Relaxed crystal structures

Sr2TaP2 (P4/nmm), relaxed in r2SCAN:
{"group": "P4/nmm", "origin": 2, "cell": {"a": 4.077, "c": 15.679}, "sites": [["Sr", "2c", 0.25, 0.25, 0.1959], ["Sr", "2c", 0.25, 0.25, 0.5883], ["Ta", "2a", 0.75, 0.25, 0], ["P", "2c", 0.25, 0.25, 0.3809], ["P", "2c", 0.25, 0.25, 0.8926]]}

Sr2TaP2 (Ibam), relaxed in r2SCAN:
{"group": "Ibam", "cell": {"a": 7.464, "b": 11.87, "c": 5.86}, "sites": [["Sr", "8j", 0.1506, 0.3508, 0], ["Ta", "4a", 0, 0, 0.25], ["P", "8j", 0.2234, 0.0973, 0]]}

Sr2TaP2 (Ibam), no spin, relaxed in r2SCAN:
{"group": "Ibam", "cell": {"a": 7.466, "b": 11.869, "c": 5.86}, "sites": [["Sr", "8j", 0.1507, 0.3508, 0], ["Ta", "4a", 0, 0, 0.25], ["P", "8j", 0.2234, 0.0973, 0]]}

Sr2TaP2 (P-421m), relaxed in r2SCAN:
{"group": "P-42_1m", "cell": {"a": 4.7, "c": 90.873}, "sites": [["Ta", "4e", 0.25, 0.75, 0.0103], ["P", "4e", 0.25, 0.75, 0.98], ["Ta", "2c", 0, 0.5, 0.0408], ["Ta", "2c", 0, 0.5, 0.9592], ["P", "4d", 0, 0, 0.0512], ["Ta", "4e", 0.2502, 0.7502, 0.9279], ["P", "4e", 0.2502, 0.7502, 0.0825], ["Ta", "4d", 0, 0, 0.103], ["P", "2c", 0, 0.5, 0.1158], ["P", "2c", 0, 0.5, 0.8844], ["Sr", "4d", 0, 0, 0.1402], ["P", "2c", 0, 0.5, 0.1647], ["Sr", "2c", 0.5, 0, 0.1739], ["Sr", "2c", 0, 0.5, 0.1987], ["P", "2c", 0.5, 0, 0.2076], ["Sr", "4d", 0, 0, 0.2321], ["P", "2c", 0.5, 0, 0.2564], ["Sr", "2c", 0, 0.5, 0.2655], ["Sr", "2c", 0.5, 0, 0.2903], ["P", "2c", 0, 0.5, 0.2992], ["Sr", "4d", 0, 0, 0.3237], ["P", "2c", 0, 0.5, 0.3479], ["Sr", "2c", 0.5, 0, 0.3571], ["Sr", "2c", 0, 0.5, 0.382], ["P", "2c", 0.5, 0, 0.3906], ["Sr", "4d", 0, 0, 0.4161], ["P", "2c", 0.5, 0, 0.4378], ["Sr", "2c", 0, 0.5, 0.4511], ["Sr", "2c", 0.5, 0, 0.4845], ["P", "2c", 0, 0.5, 0.4822]]}

Sr2TaP2 (P-1), relaxed in r2SCAN:
{"group": "P-1", "cell": {"a": 7.55, "b": 4.638, "c": 68.881, "alpha": 91.95, "beta": 86.33, "gamma": 71.88}, "sites": [["Ta", "1a", 0, 0, 0], ["Ta", "2i", 0.3335, 0.3338, 0], ["Ta", "2i", -0.0185, 0.5209, 0.0247], ["Ta", "2i", 0.315, 0.8564, 0.0247], ["Ta", "2i", 0.6478, 0.1879, 0.0247], ["P", "2i", -0.0302, 0.0324, 0.0382], ["P", "2i", 0.3063, 0.3701, 0.0384], ["P", "2i", 0.6373, 0.6994, 0.0386], ["Ta", "2i", 0.1171, 0.2241, 0.0643], ["Ta", "2i", 0.4497, 0.5581, 0.0659], ["Ta", "2i", 0.786, 0.8906, 0.0654], ["P", "2i", 0.1022, 0.738, 0.0812], ["P", "2i", 0.4375, 0.0716, 0.081], ["P", "2i", 0.7776, 0.4047, 0.0815], ["Sr", "2i", 0.0988, 0.2543, 0.1115], ["Sr", "2i", 0.6559, 0.9806, 0.1183], ["Sr", "2i", 0.0098, 0.8233, 0.16], ["Sr", "2i", 0.626, 0.5314, 0.188], ["Sr", "2i", 0.1121, 0.3007, 0.214], ["Sr", "2i", 0.6033, 0.0655, 0.2367], ["Sr", "2i", 0.2942, 0.7389, 0.2712], ["Sr", "2i", 0.7882, 0.5031, 0.2951], ["Sr", "2i", 0.2837, 0.2663, 0.3184], ["Sr", "2i", -0.0234, 0.9389, 0.3534], ["Sr", "2i", 0.4721, 0.7022, 0.377], ["Sr", "2i", -0.0321, 0.4653, 0.4004], ["Sr", "2i", 0.6615, 0.1376, 0.4355], ["Sr", "2i", 0.1573, 0.9008, 0.459], ["Sr", "2i", 0.6531, 0.6639, 0.4825], ["P", "2i", -0.1949, 0.4185, 0.1437], ["P", "2i", -0.1372, 0.9184, 0.2003], ["P", "2i", 0.3618, 0.6818, 0.2262], ["P", "2i", 0.5421, 0.119, 0.2809], ["P", "2i", 0.0351, 0.8866, 0.3088], ["P", "2i", 0.2262, 0.318, 0.3627], ["P", "2i", 0.7183, 0.0862, 0.3909], ["P", "2i", 0.9113, 0.5166, 0.4448], ["P", "2i", 0.4034, 0.2849, 0.4731]]}

Sr2TaP2 (C2/m), relaxed in r2SCAN:
{"group": "C2/m", "cell": {"a": 5.976, "b": 94.02, "c": 5.904, "beta": 90}, "sites": [["Ta", "4i", 0.1712, 0, 0.6699], ["Ta", "4i", 0.3287, 0, 0.1698], ["Ta", "8j", 0.1805, 0.0278, 0.3201], ["Ta", "8j", 0.3197, 0.0278, 0.8202], ["P", "4g", 0, 0.0142, 0], ["P", "4h", 0.5, 0.0142, 0.5], ["P", "4g", 0, 0.0459, 0], ["P", "4h", 0.5, 0.0458, 0.5], ["Sr", "4g", 0.5, 0.0605, 0], ["Sr", "4h", 0, 0.0601, 0.5], ["P", "4g", 0.5, 0.0914, 0], ["P", "4h", 0, 0.0907, 0.5], ["Sr", "4g", 0, 0.0953, 0], ["Sr", "4h", 0.5, 0.0961, 0.5], ["P", "4g", 0, 0.1285, 0], ["P", "4h", 0.5, 0.1302, 0.5], ["Sr", "4g", 0.5, 0.1285, 0], ["Sr", "4h", 0, 0.124, 0.5], ["P", "4g", 0.5, 0.1615, 0], ["Sr", "4g", 0, 0.1605, 0], ["Sr", "4h", 0.5, 0.1625, 0.5], ["P", "4g", 0, 0.1933, 0], ["P", "4h", 0.5, 0.2014, 0.5], ["Sr", "4g", 0.5, 0.1927, 0], ["Sr", "4h", 0, 0.2004, 0.5], ["P", "4h", 0, 0.2337, 0.5], ["Sr", "4g", 0, 0.2247, 0], ["Sr", "4h", 0.5, 0.2339, 0.5]]}

Sr2TaP2 (P42/mnm), relaxed in r2SCAN:
{"group": "P4_2/mnm", "cell": {"a": 6.707, "c": 12.006}, "sites": [["Sr", "8j", 0.3049, 0.6951, 0.1552], ["Ta", "4f", 0.1672, 0.1672, 0], ["P", "4c", 0, 0.5, 0], ["P", "4e", 0, 0, 0.1545]]}

SrTa2P2 (I4/mmm), relaxed in r2SCAN:
{"group": "I4/mmm", "cell": {"a": 3.96, "c": 13.154}, "sites": [["Sr", "2a", 0, 0, 0], ["Ta", "4d", 0, 0.5, 0.25], ["P", "4e", 0, 0, 0.3734]]}

Sr2TaP2 (Pmmn), relaxed in r2SCAN:
{"group": "Pmmn", "origin": 2, "cell": {"a": 3.891, "b": 4.246, "c": 15.197}, "sites": [["Sr", "2a", 0.25, 0.25, 0.0825], ["Sr", "2b", 0.25, 0.75, 0.293], ["Ta", "2a", 0.25, 0.25, 0.504], ["P", "2a", 0.25, 0.25, 0.8672], ["P", "2b", 0.25, 0.75, 0.6075]]}

Sr2TaP2 (Cm), relaxed in r2SCAN:
{"group": "Cm", "cell": {"a": 124.019, "b": 4.212, "c": 7.758, "beta": 90.92}, "sites": [["Sr", "2a", 0.0097, 0.5, 0.129], ["Sr", "2a", 0.0156, 0, 0.5816], ["P", "2a", 0.0285, 0, 0.2047], ["Sr", "2a", 0.0346, 0.5, 0.9243], ["Sr", "2a", 0.0412, 0.5, 0.4118], ["P", "2a", 0.0453, 0, 0.712], ["Sr", "2a", 0.0599, 0, 0.059], ["Sr", "2a", 0.0639, 0.5, 0.6709], ["P", "2a", 0.0666, 0.5, 0.2875], ["P", "2a", 0.0797, 0, 0.8121], ["Sr", "2a", 0.0826, 0, 0.4216], ["Sr", "2a", 0.0887, 0.5, 0.0301], ["P", "2a", 0.101, 0.5, 0.3905], ["Sr", "2a", 0.1041, 0, 0.6883], ["Sr", "2a", 0.1138, 0, 0.1978], ["P", "2a", 0.116, 0.5, 0.8976], ["Sr", "2a", 0.1301, 0.5, 0.5526], ["Sr", "2a", 0.1349, 0, 0.9394], ["P", "2a", 0.1377, 0, 0.3298], ["P", "2a", 0.1504, 0.5, 0.8081], ["Sr", "2a", 0.1535, 0.5, 0.2007], ["Sr", "2a", 0.1594, 0, 0.5937], ["P", "2a", 0.1719, 0, 0.2396], ["Sr", "2a", 0.1749, 0.5, 0.9432], ["Sr", "2a", 0.1846, 0.5, 0.4381], ["P", "2a", 0.1867, 0, 0.7396], ["Sr", "2a", 0.2012, 0, 0.0915], ["Sr", "2a", 0.2057, 0.5, 0.7071], ["P", "2a", 0.2088, 0.5, 0.32], ["P", "2a", 0.2211, 0, 0.8444], ["Sr", "2a", 0.2246, 0, 0.4568], ["Sr", "2a", 0.2305, 0.5, 0.0624], ["P", "2a", 0.2433, 0.5, 0.4309], ["Sr", "2a", 0.2462, 0, 0.7247], ["Sr", "2a", 0.2559, 0, 0.2316], ["P", "2a", 0.2549, 0.5, 0.9522], ["Sr", "2a", 0.2741, 0.5, 0.59], ["P", "2a", 0.2858, 0, 0.8054], ["P", "2a", 0.282, 0, 0.3247], ["Sr", "2a", 0.2781, 0.5, 1.049], ["Sr", "2a", 0.303, 0, 0.549], ["Sr", "2a", 0.304, 0, 0.0577], ["P", "2a", 0.316, 0.5, 0.3061], ["P", "2a", 0.3163, 0.5, 0.8079], ["Ta", "2a", 0.329, 0, 0.3103], ["Ta", "2a", 0.329, 0, 0.8104], ["Ta", "2a", 0.3299, 0.5, 0.5596], ["Ta", "2a", 0.33, 0.5, 0.0617], ["P", "2a", 0.3421, 0, 0.5636], ["P", "2a", 0.3421, 0, 0.0638], ["Sr", "2a", 0.355, 0.5, 0.3173], ["Sr", "2a", 0.355, 0.5, 0.8169], ["P", "2a", 0.3684, 0, 0.5705], ["P", "2a", 0.3684, 0, 0.0706], ["Ta", "2a", 0.3815, 0, 0.3239], ["Ta", "2a", 0.3815, 0, 0.824], ["Ta", "2a", 0.3805, 0.5, 0.5737], ["Ta", "2a", 0.3805, 0.5, 0.0737], ["P", "2a", 0.3937, 0.5, 0.327], ["P", "2a", 0.3937, 0.5, 0.827], ["Sr", "2a", 0.407, 0, 0.5805], ["Sr", "2a", 0.407, 0, 0.0805], ["P", "2a", 0.4203, 0.5, 0.334], ["P", "2a", 0.4203, 0.5, 0.8338], ["Ta", "2a", 0.4325, 0, 0.3367], ["Ta", "2a", 0.4325, 0, 0.8373], ["Ta", "2a", 0.4334, 0.5, 0.5873], ["Ta", "2a", 0.4334, 0.5, 0.0873], ["P", "2a", 0.4456, 0, 0.5906], ["P", "2a", 0.4457, 0, 0.0902], ["Sr", "2a", 0.4589, 0.5, 0.3447], ["Sr", "2a", 0.4589, 0.5, 0.8435], ["P", "2a", 0.472, 0, 0.5997], ["P", "2a", 0.4718, 0, 0.0965], ["Ta", "2a", 0.4847, 0, 0.3512], ["Ta", "2a", 0.4852, 0, 0.8518], ["Ta", "2a", 0.4841, 0.5, 0.6053], ["Ta", "2a", 0.4837, 0.5, 0.0962], ["P", "2a", 0.4968, 0.5, 0.3488], ["P", "2a", 0.4979, 0.5, 0.8583]]}

Sr3P2 (Pnma), no spin, relaxed in r2SCAN:
{"group": "Pnma", "cell": {"a": 8.008, "b": 4.442, "c": 16.967}, "sites": [["P", "4c", 0.1572, 0.25, 0.1992], ["P", "4c", 0.7673, 0.25, 0.545], ["Sr", "4c", 0.0195, 0.25, 0.3947], ["Sr", "4c", 0.1415, 0.25, 0.783], ["Sr", "4c", 0.8691, 0.25, 0.9361]]}

Sr2TaP2 (Pmc21), relaxed in r2SCAN:
{"group": "Pmc2_1", "cell": {"a": 4.225, "b": 61.714, "c": 7.766}, "sites": [["Sr", "2b", 0.5, 0.0097, 0.2384], ["P", "2a", 0, 0.0148, 0.5374], ["Sr", "2a", 0, 0.0417, -0.1089], ["Sr", "2b", 0.5, 0.0522, 0.5028], ["P", "2b", 0.5, 0.0584, 0.1118], ["P", "2a", 0, 0.0835, 0.638], ["Sr", "2a", 0, 0.0897, 0.2469], ["Sr", "2b", 0.5, 0.1004, 0.858], ["P", "2b", 0.5, 0.1272, 0.2128], ["Sr", "2a", 0, 0.1322, 0.512], ["Sr", "2a", 0, 0.1515, 0.0118], ["P", "2b", 0.5, 0.1564, 0.7138], ["Sr", "2b", 0.5, 0.1837, 0.3552], ["Sr", "2a", 0, 0.1938, 0.7523], ["P", "2a", 0, 0.2014, 0.1363], ["P", "2b", 0.5, 0.2247, 0.6173], ["Sr", "2b", 0.5, 0.2343, -0.0065], ["Sr", "2a", 0, 0.2395, 0.3987], ["P", "2a", 0, 0.2702, 0.0791], ["Sr", "2b", 0.5, 0.2925, 0.8241], ["Sr", "2b", 0.5, 0.2946, 0.2963], ["P", "2a", 0, 0.3152, 0.5615], ["P", "2a", 0, 0.3199, 1.0617], ["Ta", "2b", 0.5, 0.3418, 0.5618], ["Ta", "2b", 0.5, 0.3426, 1.0606], ["Ta", "2a", 0, 0.3441, 0.3204], ["Ta", "2a", 0, 0.344, 0.8024], ["P", "2b", 0.5, 0.3687, 0.3125], ["P", "2b", 0.5, 0.3687, 0.8099], ["Sr", "2a", 0, 0.3957, 0.561], ["Sr", "2a", 0, 0.3958, 1.0609], ["P", "2b", 0.5, 0.4226, 0.3107], ["P", "2b", 0.5, 0.4226, 0.8108], ["Ta", "2b", 0.5, 0.4489, 0.5607], ["Ta", "2b", 0.5, 0.449, 1.0608], ["Ta", "2a", 0, 0.4469, 0.3108], ["Ta", "2a", 0, 0.4469, 0.8107], ["P", "2a", 0, 0.4733, 0.5607], ["P", "2a", 0, 0.4733, 1.0608], ["Sr", "2b", 0.5, 0.5, 0.3107]]}

Sr2TaP2 (Pnma), relaxed in r2SCAN:
{"group": "Pnma", "cell": {"a": 8.386, "b": 4.488, "c": 41.811}, "sites": [["Sr", "4c", 0.0275, 0.25, 0.0569], ["Sr", "4c", 0.0818, 0.25, 0.7371], ["Sr", "4c", 0.2091, 0.25, 0.8834], ["Sr", "4c", 0.2287, 0.25, 0.3084], ["Sr", "4c", 0.3539, 0.25, 0.6773], ["Sr", "4c", 0.3787, 0.25, 0.1165], ["Ta", "4c", 0.2247, 0.25, 0.4985], ["Ta", "4c", 0.4188, 0.25, 0.9557], ["Ta", "4c", 0.4146, 0.25, 0.025], ["P", "4c", 0.0082, 0.25, 0.1351], ["P", "4c", 0.1264, 0.25, 0.2337], ["P", "4c", 0.1564, 0.25, 0.9878], ["P", "4c", 0.1539, 0.25, 0.4342], ["P", "4c", 0.2115, 0.25, 0.5596], ["P", "4c", 0.4815, 0.25, 0.8356]]}

Sr2TaP2 (Pnma), relaxed in r2SCAN+rVV10:
{"group": "Pnma", "cell": {"a": 8.31, "b": 4.478, "c": 41.634}, "sites": [["Sr", "4c", 0.0276, 0.25, 0.0575], ["Sr", "4c", 0.0831, 0.25, 0.737], ["Sr", "4c", 0.2087, 0.25, 0.8836], ["Sr", "4c", 0.2325, 0.25, 0.3082], ["Sr", "4c", 0.3532, 0.25, 0.677], ["Sr", "4c", 0.3801, 0.25, 0.1165], ["Ta", "4c", 0.2282, 0.25, 0.4988], ["Ta", "4c", 0.4173, 0.25, 0.956], ["Ta", "4c", 0.4133, 0.25, 0.025], ["P", "4c", 0.009, 0.25, 0.135], ["P", "4c", 0.124, 0.25, 0.2333], ["P", "4c", 0.1514, 0.25, 0.9878], ["P", "4c", 0.1552, 0.25, 0.4344], ["P", "4c", 0.2118, 0.25, 0.56], ["P", "4c", 0.4799, 0.25, 0.8354]]}
